Relaxed structures: amorphous SiO2/HfO2 with an oxide layer of 75% Ti and 25% Zr

Each slab has the added oxide between SiO2 below and HfO2 above. Learned potentials melted, quenched and relaxed it. DFT then relaxed only its middle, for up to 12 steps.

A slab (Hf24O112Si24Ti6Zr2), relaxed in r2SCAN:
168
Lattice="10.5 0 0 0 10.5 0 0 0 29" pbc="T T F"
O 8.393 4.509 5.207
O 8.244 7.063 5.197
O 7.973 9.884 5.281
O 0.347 5.81 5.418
O 7.394 2.097 5.549
O 5.726 4.216 5.682
O 3.001 4.612 5.711
Si 9.213 5.822 5.733
O 9.852 1.128 5.885
Si 7.237 3.66 5.985
Si 8.273 8.459 6.038
Si 8.248 0.815 6.057
O 0.649 3.451 6.128
Si 1.443 4.853 6.221
O 4.195 2.248 6.318
Si 4.308 3.884 6.405
O 9.821 8.393 6.475
Si 0.405 1.994 6.765
O 1.873 1.411 7.016
O 1.326 9.439 7.285
Si 3.43 1.327 7.405
O 9.158 5.789 7.36
O 7.431 8.527 7.453
O 3.8 10.243 7.51
O 7.784 0.582 7.611
O 7.485 3.846 7.598
O 1.698 5.361 7.752
Si 0.031 8.687 7.877
O 4.382 4.26 8.009
O 3.086 7.684 8.072
Si 2.68 9.255 8.133
O 10.147 2.132 8.161
Si 8.338 4.94 8.456
Si 7.905 9.722 8.492
Si 1.965 6.646 8.691
O 0.535 7.417 8.748
O 9.495 9.501 8.822
O 3.798 1.893 8.877
Si 4.369 3.349 9.366
O 9.406 4.265 9.449
O 7.27 5.751 9.37
Si 9.883 2.738 9.635
O 2.299 9.463 9.71
O 7.066 9.754 9.829
O 5.834 3.619 10.082
O 2.286 6.261 10.205
O 8.716 1.954 10.456
O 3.319 3.907 10.47
Si 6.274 5.161 10.51
O 0.679 2.721 10.621
O 4.88 5.99 10.621
Si 3.407 5.435 11.013
Si 2.359 9.242 11.304
Si 7.434 9.394 11.364
O 8.678 8.362 11.495
O 2.761 0.189 11.85
O 7.014 5.391 11.936
O 3.47 8.144 11.854
Si 8.531 1.609 12.04
O 6.078 8.835 11.983
O 1.101 8.533 12.121
O 7.729 0.248 12.181
Si 0.64 2.616 12.243
O 10.084 1.393 12.615
O 3.022 5.519 12.592
O 7.693 2.727 12.838
O 2.091 2.52 12.93
O 10.382 3.867 12.914
O 0.288 6.309 12.955
Ti 9.617 7.947 13.009
O 5.125 3.444 13.131
Ti 2.034 7.212 13.25
Ti 4.805 8.527 13.207
Si 6.948 6.056 13.42
Ti 2.983 0.888 13.537
O 5.633 6.944 13.718
O 8.251 6.929 13.803
Si 6.548 3.21 13.888
O 9.508 9.437 13.914
O 4.586 10.347 13.938
Ti 3.51 3.92 14.024
Si 0.228 5.012 13.979
O 3.308 7.997 14.298
O 7.034 4.733 14.456
O 1.847 10.46 14.542
O 1.691 4.894 14.732
O 3.611 2.162 14.852
O 0.981 7.66 14.887
Hf 10.348 0.249 15.131
O 6.495 2.136 15.133
O 4.314 4.83 15.212
O 9.827 5.22 15.285
O 9.546 1.955 15.36
Zr 4.781 0.747 15.953
Zr 2.359 8.698 16.095
O 4.13 9.472 16.433
Hf 8.101 5.629 16.526
O 2.959 6.824 16.541
O 8.969 10.218 16.515
Hf 7.989 1.736 16.635
Hf 0.971 5.906 16.67
O 6.329 6.641 16.826
O 8.142 3.681 17.034
O 9.51 7.072 16.952
O 0.984 10.245 16.959
Hf 4.5 5.64 17.067
O 6.299 0.576 17.271
O 3.441 1.36 17.432
O 5.169 3.853 17.632
O 0.162 4.439 17.752
Hf 9.796 8.896 17.814
O 2.679 4.81 17.936
O 1.24 7.761 17.895
Ti 4.076 2.713 18.512
O 7.87 5.659 18.545
O 8.154 1.689 18.679
O 7.954 8.999 18.677
Hf 1.694 0.627 18.778
O 4.66 6.779 18.892
Hf 6.696 7.385 18.928
Hf 8.915 3.816 19.083
Hf 6.694 0.336 19.278
O 2.74 9.612 19.298
O 2.473 2.437 19.446
Hf 2.898 7.62 19.396
O 0.045 9.978 19.408
Hf 1.391 4.25 19.451
O 5.301 1.907 19.553
O 0.068 2.54 19.669
O 10.06 5.247 19.917
O 5.749 9.15 19.948
O 1.851 6.185 20.221
O 6.874 6.679 20.744
O 9.287 7.729 20.972
O 8.614 3.483 21.105
O 3.624 4.072 21.272
Hf 10.049 9.603 21.346
O 3.641 0.693 21.432
O 6.255 0.691 21.381
O 8.962 0.795 21.41
O 6.152 4.138 21.391
O 3.691 7.543 21.396
O 0.87 4.165 21.615
Hf 0.2 6.162 21.598
Hf 5.131 2.419 21.767
Hf 5.237 5.953 21.798
O 0.941 0.506 21.939
Hf 10.299 2.364 21.875
O 0.963 8.11 22.145
Hf 5.038 9.632 22.11
Hf 7.812 7.374 22.469
O 5.837 7.901 22.599
Hf 7.724 4.066 22.793
O 9.116 5.798 22.805
Hf 7.591 0.753 22.946
Hf 2.417 4.168 22.917
O 8.552 9.274 22.908
Hf 2.517 0.889 23.078
Hf 2.658 7.515 23.054
O 3.764 2.489 23.308
O 6.485 2.505 23.276
O 6.686 5.74 23.295
O 3.842 5.781 23.317
O 8.96 2.422 23.427
O 1.388 5.924 23.359
O 1.286 2.498 23.48
O 3.218 9.47 23.503
O 5.975 10.309 23.685

A slab (Hf24O112Si24Ti6Zr2), relaxed in r2SCAN:
168
Lattice="10.5 0 0 0 10.5 0 0 0 29" pbc="T T F"
O 4.413 2.258 5.24
O 3.94 5.146 5.29
O 2.058 3.404 5.429
O 4.41 7.723 5.544
O 5.436 10.142 5.631
O 2.868 0.084 5.701
O 1.858 6.798 5.699
O 9.622 7.086 5.748
Si 3.628 3.621 5.774
O 0.536 1.276 5.937
O 7.02 7.79 5.906
Si 4.308 0.776 5.989
Si 3.434 6.524 6.026
O 0.703 9.109 6.118
Si 5.616 8.594 6.195
O 10.113 3.799 6.269
Si 0.883 2.815 6.358
O 7.891 5.193 6.379
Si 0.564 7.515 6.376
Si 1.424 10.497 6.437
Si 8.194 6.815 6.5
Si 8.693 3.921 7.043
O 8.135 2.381 7.091
O 3.928 3.719 7.363
O 4.317 1.161 7.58
O 3.536 6.479 7.636
O 5.439 8.671 7.812
O 1.507 2.741 7.874
O 0.491 7.145 7.972
O 1.609 0.13 8.059
O 6.822 0.281 8.108
O 8.406 7.182 8.08
Si 4.563 2.6 8.317
Si 7.302 1.797 8.375
O 6.127 2.892 8.415
O 8.848 4.271 8.604
Si 1.221 1.483 8.861
Si 9.74 7.282 9.019
Si 6.03 9.64 8.962
Si 4.072 6.379 9.125
O 5.671 6.186 9.233
O 10.171 1.564 9.356
O 4.053 2.671 9.812
O 7.785 1.83 9.906
O 10.223 6.019 9.942
O 3.779 7.744 9.94
O 6.792 8.5 9.936
Si 9.041 4.956 10.04
O 3.355 5.203 9.965
O 9.654 8.598 9.972
O 5.062 10.349 10.075
O 1.903 1.46 10.322
Si 6.59 6.931 10.355
Si 9.221 2.107 10.545
O 7.834 5.905 10.456
O 1.459 8.232 10.856
Si 3.103 2.267 11.032
O 9.384 3.692 10.981
Si 2.937 7.881 11.312
Si 0.004 8.621 11.394
Si 3.307 5.008 11.583
Si 4.642 10.337 11.672
O 2.489 3.596 11.752
O 6.072 6.78 11.907
O 3.883 1.246 11.986
O 9.169 1.522 12.04
O 2.856 6.47 12.14
O 3.629 9.121 12.077
O 4.694 4.639 12.315
O 0.193 9.955 12.274
O 9.846 7.505 12.36
O 7.178 4.285 12.692
O 5.877 10.238 12.68
Si 5.995 5.429 12.855
Ti 8.242 2.93 13.283
Hf 0.218 1.017 13.487
O 10.046 3.042 13.799
Ti 9.419 7.514 14.116
O 7.637 1.448 14.162
O 8.057 8.696 14.199
O 1.937 1.431 14.271
O 0.67 5.818 14.377
O 5.949 5.855 14.415
Zr 6.68 10.01 14.471
O 8.627 5.977 14.668
Ti 10.036 4.67 15.11
O 10.066 0.423 15.246
O 8.159 3.686 15.187
O 2.984 6.869 15.256
O 0.062 8.227 15.379
Ti 7.056 5.2 15.771
O 5.388 9.101 15.809
O 3.402 3.526 15.916
Ti 1.37 6.782 15.983
Hf 8.647 1.734 16.119
Hf 2.037 2.189 16.095
O 7.317 0.206 16.321
O 0.286 3.17 16.315
Hf 3.914 8.032 16.613
O 6.001 4.08 16.693
O 10.26 5.605 16.704
O 1.943 8.454 16.974
Hf 0.195 9.627 16.963
O 4.868 6.402 17.345
O 1.624 0.652 17.409
O 2.09 5.696 17.448
O 7.789 5.742 17.419
Hf 3.843 4.591 17.526
O 9.372 0.628 17.663
O 5.106 0.864 17.697
O 8.287 2.954 17.701
Hf 6.28 9.813 17.872
O 9.714 8.318 18.077
Hf 0.583 4.488 18.189
O 2.302 3.192 18.27
O 4.551 8.718 18.446
Ti 6.895 4.146 18.47
O 5.038 3.622 18.827
O 7.011 8.144 18.908
Zr 8.673 6.947 19.013
Hf 1.636 1.498 19.34
Hf 8.859 1.699 19.341
O 0.002 2.879 19.328
Hf 5.276 1.755 19.417
Hf 5.194 6.998 19.383
O 6.937 0.372 19.575
O 10.186 5.621 19.571
O 6.866 5.635 19.73
O 3.741 5.713 19.679
O 3.475 0.822 19.84
O 7.137 2.898 19.796
O 0.02 0.386 19.854
O 1.732 1.64 21.447
O 5.233 1.638 21.444
O 8.734 1.638 21.445
O 5.232 6.889 21.449
O 1.732 6.891 21.454
O 8.737 6.888 21.452
O 1.734 4.365 21.647
O 5.233 4.364 21.645
O 8.736 4.363 21.644
O 1.735 9.613 21.644
O 5.235 9.612 21.641
O 8.738 9.611 21.644
Hf 3.485 0.228 21.929
Hf 6.987 0.226 21.929
Hf 10.486 0.228 21.931
Hf 3.484 5.479 21.937
Hf 6.986 5.477 21.935
Hf 10.485 5.479 21.938
Hf 1.734 2.891 23.033
Hf 5.234 2.889 23.03
Hf 8.735 2.889 23.031
Hf 1.735 8.144 23.037
Hf 5.235 8.142 23.033
Hf 8.737 8.141 23.035
O 3.487 1.597 23.4
O 6.984 1.597 23.398
O 10.482 1.595 23.403
O 3.49 6.848 23.409
O 6.982 6.849 23.404
O 10.483 6.846 23.413
O 3.483 4.037 23.46
O 6.984 4.037 23.458
O 10.485 4.036 23.46
O 3.484 9.29 23.457
O 6.986 9.289 23.456
O 10.487 9.288 23.46

A slab (Hf24O112Si24Ti6Zr2), relaxed in r2SCAN:
168
Lattice="10.5 0 0 0 10.5 0 0 0 29" pbc="T T F"
O 0.461 9.756 5.181
O 0.655 1.933 5.286
O 9.621 7.134 5.376
O 3.019 0.403 5.613
O 9.746 4.379 5.68
Si 1.363 0.512 5.79
Si 9.87 8.713 5.874
O 8.379 9.39 5.864
Si 10.28 2.947 6.271
Si 9.252 5.818 6.323
O 5.738 10.232 6.293
O 7.651 5.815 6.729
O 3.642 8.702 6.731
Si 4.124 10.233 6.671
O 8.962 2.128 6.809
O 4.944 6.432 6.807
Si 7.14 9.61 6.921
O 2.16 6.698 7.27
O 0.056 8.493 7.327
O 1.25 0.537 7.406
Si 3.674 7.267 7.442
Si 6.43 6.566 7.521
O 0.745 3.134 7.586
O 6.796 8.162 7.584
O 10.139 5.967 7.68
Si 0.728 7.141 7.922
O 7.773 0.113 8.034
O 4.055 0.388 8.164
Si 8.644 1.46 8.261
Si 0.999 1.764 8.443
O 6.143 5.999 9.043
O 3.961 7.389 9.037
O 10.06 1.319 9.082
O 7.782 2.447 9.234
O 2.235 1.797 9.471
O 0.7 7.408 9.513
Si 3.607 0.904 9.591
Si 4.881 6.438 10.035
O 4.733 1.773 10.335
O 3.455 9.994 10.344
O 3.723 5.423 10.579
O 9.077 8.941 10.639
Si 0.041 8.232 10.733
Si 7.938 2.415 10.854
O 1.015 9.443 11.068
O 8.028 0.841 11.27
O 9.248 3.306 11.264
O 1.427 4.154 11.333
O 5.675 6.909 11.374
O 6.607 3.015 11.581
Si 2.486 9.779 11.587
Si 5.098 2.414 11.778
Si 2.931 4.667 11.791
Si 8.291 9.833 11.769
O 10.485 7.188 11.958
Si 0.08 3.644 12.134
O 6.927 9.023 12.118
O 3.955 3.471 12.171
O 2.362 0.681 12.358
O 3.131 8.61 12.508
Si 6.594 7.5 12.582
O 8.045 6.71 12.858
O 5.109 1.356 13.006
O 0.446 2.399 13.053
O 10.18 4.934 13.134
Si 9.63 6.5 13.117
O 2.727 5.488 13.186
O 9.095 9.957 13.19
Ti 1.426 1.044 13.914
O 5.761 7.384 13.97
Si 3.002 8.882 14.105
O 1.61 9.646 14.337
Si 4.447 1.094 14.469
O 5.831 4.465 14.604
O 10.27 6.964 14.569
O 4.272 9.915 14.567
O 2.932 1.66 14.719
Ti 8.517 0.001 14.848
Ti 4.576 5.783 14.84
Hf 1.456 5.319 14.874
O 3.381 7.584 14.963
O 8.204 1.849 15.137
O 6.922 9.757 15.129
O 0.004 0.935 15.282
O 0.608 3.712 15.475
O 5.399 1.653 15.619
O 3.252 4.913 15.678
Zr 6.751 3.203 15.813
Hf 5.399 8.509 15.857
Ti 9.97 2.453 16.153
Ti 10.443 8.001 16.293
O 9.134 9.408 16.33
O 5.301 6.512 16.387
O 8.517 4.259 16.54
O 1.04 6.226 16.655
O 1.232 8.997 16.854
O 4.021 9.198 17.219
O 0.735 2.013 17.612
O 6.003 3.668 17.616
O 8.893 1.89 17.673
O 6.565 8.981 17.739
O 9.697 7.313 17.908
Hf 1.508 0.171 17.976
O 3.319 1.134 18.141
O 6.569 1.111 18.114
O 3.238 6.612 18.109
Zr 8.252 10.427 18.118
Hf 8.692 5.34 18.23
Hf 4.867 5.296 18.293
Ti 1.602 5.564 18.299
O 6.807 6.131 18.344
Hf 4.984 10.456 18.41
O 2.83 4.189 18.478
O 0.09 4.465 18.732
O 10.188 10.24 18.771
Hf 10.029 2.488 19.34
Hf 6.645 2.672 19.485
O 8.281 3.854 19.5
Hf 6.741 7.771 19.535
O 1.772 9.259 19.51
Hf 3.284 2.573 19.583
Hf 3.272 7.949 19.566
Hf 10.178 8.312 19.652
O 8.26 9.133 19.714
O 4.969 3.867 19.82
O 4.96 9.082 19.842
O 1.369 6.683 19.88
O 8.373 1.343 20.032
O 1.427 1.641 19.994
O 4.938 6.561 19.993
O 4.937 1.34 20.053
O 8.583 6.68 20.053
O 3.184 2.537 21.663
O 6.685 2.538 21.664
O 10.187 2.536 21.666
O 3.187 7.787 21.661
O 6.689 7.789 21.66
O 10.189 7.789 21.66
O 3.186 0.01 21.856
O 6.688 0.012 21.858
O 10.186 0.009 21.86
O 3.187 5.261 21.859
O 6.684 5.26 21.858
O 10.183 5.261 21.86
Hf 1.436 1.124 22.148
Hf 4.937 1.125 22.145
Hf 8.438 1.126 22.149
Hf 1.435 6.374 22.144
Hf 4.936 6.376 22.145
Hf 8.434 6.374 22.146
Hf 3.185 3.788 23.248
Hf 6.683 3.788 23.248
Hf 10.185 3.788 23.25
Hf 3.186 9.038 23.246
Hf 6.687 9.039 23.246
Hf 10.186 9.036 23.247
O 1.436 2.493 23.621
O 4.935 2.492 23.618
O 8.437 2.494 23.621
O 1.435 7.743 23.615
O 4.938 7.744 23.616
O 8.436 7.743 23.617
O 1.435 4.934 23.671
O 4.935 4.934 23.673
O 8.432 4.934 23.674
O 1.437 10.184 23.674
O 4.935 10.184 23.67
O 8.435 10.185 23.675

A slab (Hf24O112Si24Ti6Zr2), relaxed in r2SCAN:
168
Lattice="10.5 0 0 0 10.5 0 0 0 29" pbc="T T F"
O 3.448 8.718 5.237
O 0.634 7.739 5.391
O 6.03 9.548 5.366
O 8.596 8.468 5.725
O 4.009 0.845 5.833
Si 4.506 9.771 5.948
O 7.993 0.663 5.998
Si 2.166 7.961 5.962
O 9.42 3.087 6.116
Si 7.485 9.611 6.139
O 9.349 5.873 6.208
O 2.666 6.396 6.189
O 3.148 3.468 6.3
Si 9.773 7.464 6.281
O 10.472 0.589 6.382
Si 9.185 1.55 6.676
Si 3.411 1.947 6.895
Si 9.834 4.478 6.922
Si 2.521 4.906 6.897
O 0.948 4.583 7.07
O 1.863 9.152 7.077
Si 1.078 0.036 7.438
O 4.611 9.432 7.545
O 2.069 1.305 7.554
O 7.209 9.273 7.702
O 10.144 7.732 7.858
O 4.399 2.02 8.193
O 8.902 1.745 8.276
O 3.348 5.159 8.254
O 9.188 4.302 8.41
Si 5.838 8.989 8.5
O 0.243 10.16 8.778
O 5.655 7.423 8.888
Si 0.009 8.586 9.164
Si 9.145 2.959 9.33
O 1.361 7.832 9.675
Si 4.194 2.137 9.802
Si 3.76 4.936 9.775
O 5.913 9.866 9.861
O 5.33 5.192 10.037
O 3.307 3.449 10.138
O 10.418 2.439 10.194
Si 5.922 6.68 10.336
O 9.44 8.435 10.34
O 5.659 2.377 10.355
O 8.013 3.392 10.376
O 3.524 0.985 10.746
O 7.499 6.671 10.716
O 2.965 5.962 10.77
Si 1.643 6.913 10.95
Si 6.993 2.516 11.233
O 7.56 0.993 11.262
Si 6.574 10.209 11.31
O 0.532 5.834 11.405
Si 8.42 7.811 11.44
O 5.077 7.337 11.559
Si 0.215 1.945 11.716
O 0.546 0.365 11.931
O 7.432 8.999 11.872
O 2.162 7.92 12.127
O 1.406 2.951 12.238
Si 4.029 0.91 12.316
O 5.409 0.085 12.358
O 9.421 2.379 12.647
O 6.612 3.216 12.635
Ti 1.048 4.665 12.761
O 9.188 7.344 12.771
Ti 3.92 6.694 12.862
Ti 1.521 9.584 12.888
O 4.181 2.369 12.988
O 4.697 5.032 13.063
O 3.006 0.031 13.211
Si 5.213 3.544 13.434
O 2.187 5.625 13.736
O 10.38 4.281 14.146
Si 9.695 2.744 14.21
O 4.128 7.834 14.166
O 1.294 9.022 14.524
O 7.576 5.415 14.599
Hf 8.672 7.004 14.678
O 0.183 1.597 14.754
O 7.248 8.364 14.752
O 5.542 3.484 15.028
O 8.403 2.804 15.177
O 2.54 3.435 15.422
Ti 7.161 4.048 15.646
Zr 3.045 8.756 15.671
O 0.024 6.652 15.797
Hf 1.639 5.112 15.899
Zr 1.524 1.934 16.182
O 2.553 0.161 16.334
O 2.888 6.769 16.263
O 4.93 9.692 16.317
Ti 6.509 8.671 16.374
O 0.332 3.652 16.741
O 8.345 7.237 16.741
Si 9.834 7.015 17.295
O 7.661 4.448 17.374
O 5.691 7.581 17.618
O 7.505 9.472 17.658
O 0.168 1.385 17.918
O 2.509 4.923 17.888
O 10.416 8.464 17.936
O 3.056 8.658 17.922
Hf 3.922 0.186 18.011
O 8.166 1.623 18.027
O 2.773 2.019 17.981
O 5.202 1.872 18.087
Hf 9.287 3.344 18.087
O 5.046 4.936 18.122
O 10.188 5.648 18.126
Hf 3.876 6.664 18.129
Hf 9.187 10.397 18.442
Ti 3.969 3.428 18.658
Hf 6.681 5.175 19.436
Hf 6.68 1.658 19.492
Hf 1.2 5.265 19.536
O 7.742 6.853 19.505
Hf 6.615 8.481 19.474
Hf 1.431 8.595 19.507
O 2.528 10.483 19.547
Hf 1.431 1.69 19.55
O 2.549 6.842 19.623
O 5.279 10.262 19.646
O 7.81 3.485 19.695
O 0.023 3.413 19.779
O 2.618 3.454 19.944
O 7.86 10.365 19.912
O 5.28 3.365 20.031
O 5.196 6.927 19.959
O 0.058 10.332 19.962
O 0.184 6.998 20.101
O 6.418 1.648 21.618
O 1.168 1.658 21.617
O 1.171 5.146 21.612
O 6.42 5.15 21.615
O 1.17 8.649 21.616
O 6.421 8.644 21.617
O 3.893 1.647 21.811
O 9.141 1.652 21.808
O 3.895 5.147 21.808
O 9.144 5.15 21.805
O 3.895 8.646 21.808
O 9.146 8.653 21.81
Hf 5.01 3.399 22.1
Hf 10.262 3.401 22.098
Hf 5.013 6.897 22.101
Hf 10.262 6.899 22.096
Hf 5.01 10.397 22.101
Hf 10.259 10.403 22.101
Hf 2.425 1.649 23.199
Hf 7.675 1.649 23.201
Hf 2.426 5.147 23.196
Hf 7.678 5.148 23.198
Hf 2.426 8.646 23.198
Hf 7.676 8.647 23.2
O 1.133 3.405 23.574
O 3.575 3.398 23.624
O 6.385 3.402 23.571
O 8.826 3.4 23.624
O 1.134 6.898 23.568
O 3.575 6.897 23.625
O 6.385 6.899 23.574
O 8.826 6.898 23.62
O 1.132 10.405 23.57
O 3.572 10.396 23.623
O 6.382 10.398 23.571
O 8.823 10.401 23.626

A slab (Hf24O112Si24Ti6Zr2), relaxed in r2SCAN:
168
Lattice="10.5 0 0 0 10.5 0 0 0 29" pbc="T T F"
O 0.962 0.732 5.333
O 6.463 9.793 5.28
O 8.982 10.395 5.34
O 8.366 7.775 5.518
O 3.79 0.089 5.561
O 9.45 2.54 5.581
O 7.145 3.904 5.66
Si 9.97 1.032 5.941
O 9.337 5.275 5.891
Si 7.912 9.303 5.859
O 4.889 5.607 5.964
O 4.597 8.189 6.008
Si 5.062 9.721 6.118
Si 2.286 0.317 6.197
O 4.737 3.018 6.204
Si 8.681 3.822 6.228
Si 5.747 4.28 6.395
Si 9.066 6.73 6.572
Si 4.341 6.861 6.869
O 0.046 7.358 6.902
O 1.889 9.407 6.909
O 2.49 1.681 7.071
O 2.732 6.909 7.214
Si 3.699 2.698 7.393
Si 1.471 7.931 7.466
O 7.829 9.237 7.492
O 9.979 0.842 7.557
O 5.452 10.163 7.657
O 8.748 3.639 7.848
O 8.011 6.479 7.832
O 3.157 4.156 7.934
O 6.177 4.528 7.946
O 5.326 6.929 8.178
Si 6.807 9.943 8.547
O 4.516 2.015 8.612
O 0.675 4.201 8.572
Si 6.609 5.971 8.553
O 7.712 0.735 8.99
Si 9.345 0.857 9.04
Si 9.727 3.768 9.14
O 1.341 8.218 9.063
Si 2.132 4.061 9.217
O 9.679 2.272 9.797
O 2.254 2.54 9.788
O 6.468 9.074 9.832
O 10.043 10.116 9.793
Si 3.682 1.854 10.085
O 6.89 5.813 10.087
Si 0.41 8.822 10.24
O 9.495 4.889 10.294
O 2.344 4.998 10.521
O 9.901 7.601 10.598
O 3.268 0.538 10.997
O 4.571 2.795 11.072
Si 9.738 6.166 11.317
Si 6.712 9.611 11.332
O 6.495 0.733 11.396
O 1.322 9.33 11.506
Si 6.984 5.396 11.627
O 8.226 9.318 11.794
O 7.077 3.78 11.887
Ti 5.973 2.311 12.05
Si 1.842 4.941 12.098
O 0.605 6.013 12.187
O 5.602 5.998 12.202
O 8.351 6.102 12.187
O 5.681 8.813 12.242
Si 2.398 10.325 12.227
O 1.115 3.569 12.55
O 3.15 5.298 13.027
O 1.582 0.786 13.32
O 3.373 9.583 13.282
O 9.306 0.946 13.351
Ti 8.826 9.685 13.434
Si 4.659 5.735 13.49
O 5.183 1.674 13.581
Zr 10.084 2.77 13.622
O 9.598 8.183 14.066
Zr 5.057 8.953 14.054
O 5.542 4.633 14.297
O 7.152 9.625 14.28
O 8.739 3.954 14.39
O 4.604 7.08 14.415
Si 1.616 1.032 14.967
O 0.597 2.276 15.242
Ti 4.864 1.593 15.319
O 7.303 1.927 15.288
O 3.092 1.534 15.394
Hf 7.111 4.326 15.443
O 7.593 6.291 15.554
Ti 9.014 7.428 15.637
Ti 7.446 0.287 15.816
O 5.375 10.289 15.887
O 10.353 6.376 16.005
O 1.225 10.336 15.981
O 9.039 9.885 16.062
O 5.387 3.064 16.234
Hf 0.071 9.787 17.494
O 7.021 0.696 17.644
O 6.606 4.793 17.651
O 9.196 7.955 17.651
O 9.251 4.446 17.778
O 1.211 8.082 17.777
O 4.067 8.177 17.839
O 6.55 8.178 17.781
O 9.825 1.339 17.917
O 1.206 4.568 17.861
O 4.078 4.787 17.945
O 4.343 1.238 17.99
Hf 0.145 6.339 18.01
Hf 5.297 3.12 18.194
Hf 5.341 6.5 18.212
Hf 5.407 9.866 18.151
Ti 10.481 3.061 18.252
O 1.625 10.18 18.976
Hf 2.629 8.225 19.246
Hf 8.165 1.053 19.285
O 1.565 2.683 19.275
Hf 2.633 4.662 19.329
Hf 7.968 4.681 19.304
Hf 7.969 8.17 19.298
Hf 2.873 1.145 19.395
O 6.926 2.834 19.359
O 1.623 6.416 19.542
O 6.807 6.408 19.601
O 9.367 9.835 19.612
O 9.352 6.357 19.721
O 6.805 9.904 19.677
O 4.048 2.999 19.846
O 9.417 2.984 19.816
O 4.114 6.484 19.816
O 4.067 9.881 19.806
O 8.199 1.169 21.44
O 8.199 4.665 21.44
O 8.201 8.163 21.437
O 2.946 1.163 21.454
O 2.947 4.653 21.461
O 2.949 8.151 21.453
O 0.224 1.165 21.649
O 5.469 1.165 21.637
O 5.471 4.663 21.643
O 0.227 8.166 21.644
O 5.473 8.161 21.634
O 0.224 4.663 21.652
Hf 4.352 2.913 21.939
Hf 9.608 2.915 21.932
Hf 4.354 6.411 21.939
Hf 9.61 6.415 21.928
Hf 4.356 9.911 21.931
Hf 9.611 9.915 21.929
Hf 1.692 1.161 23.04
Hf 6.94 1.166 23.022
Hf 1.689 4.66 23.045
Hf 6.943 4.666 23.025
Hf 1.691 8.16 23.038
Hf 6.942 8.165 23.02
O 2.983 2.905 23.418
O 8.23 2.919 23.397
O 2.982 6.41 23.413
O 8.231 6.419 23.392
O 2.983 9.906 23.401
O 8.23 9.916 23.39
O 0.539 2.912 23.469
O 5.791 2.915 23.459
O 0.539 6.415 23.465
O 5.792 6.418 23.459
O 0.54 9.913 23.466
O 5.791 9.915 23.452
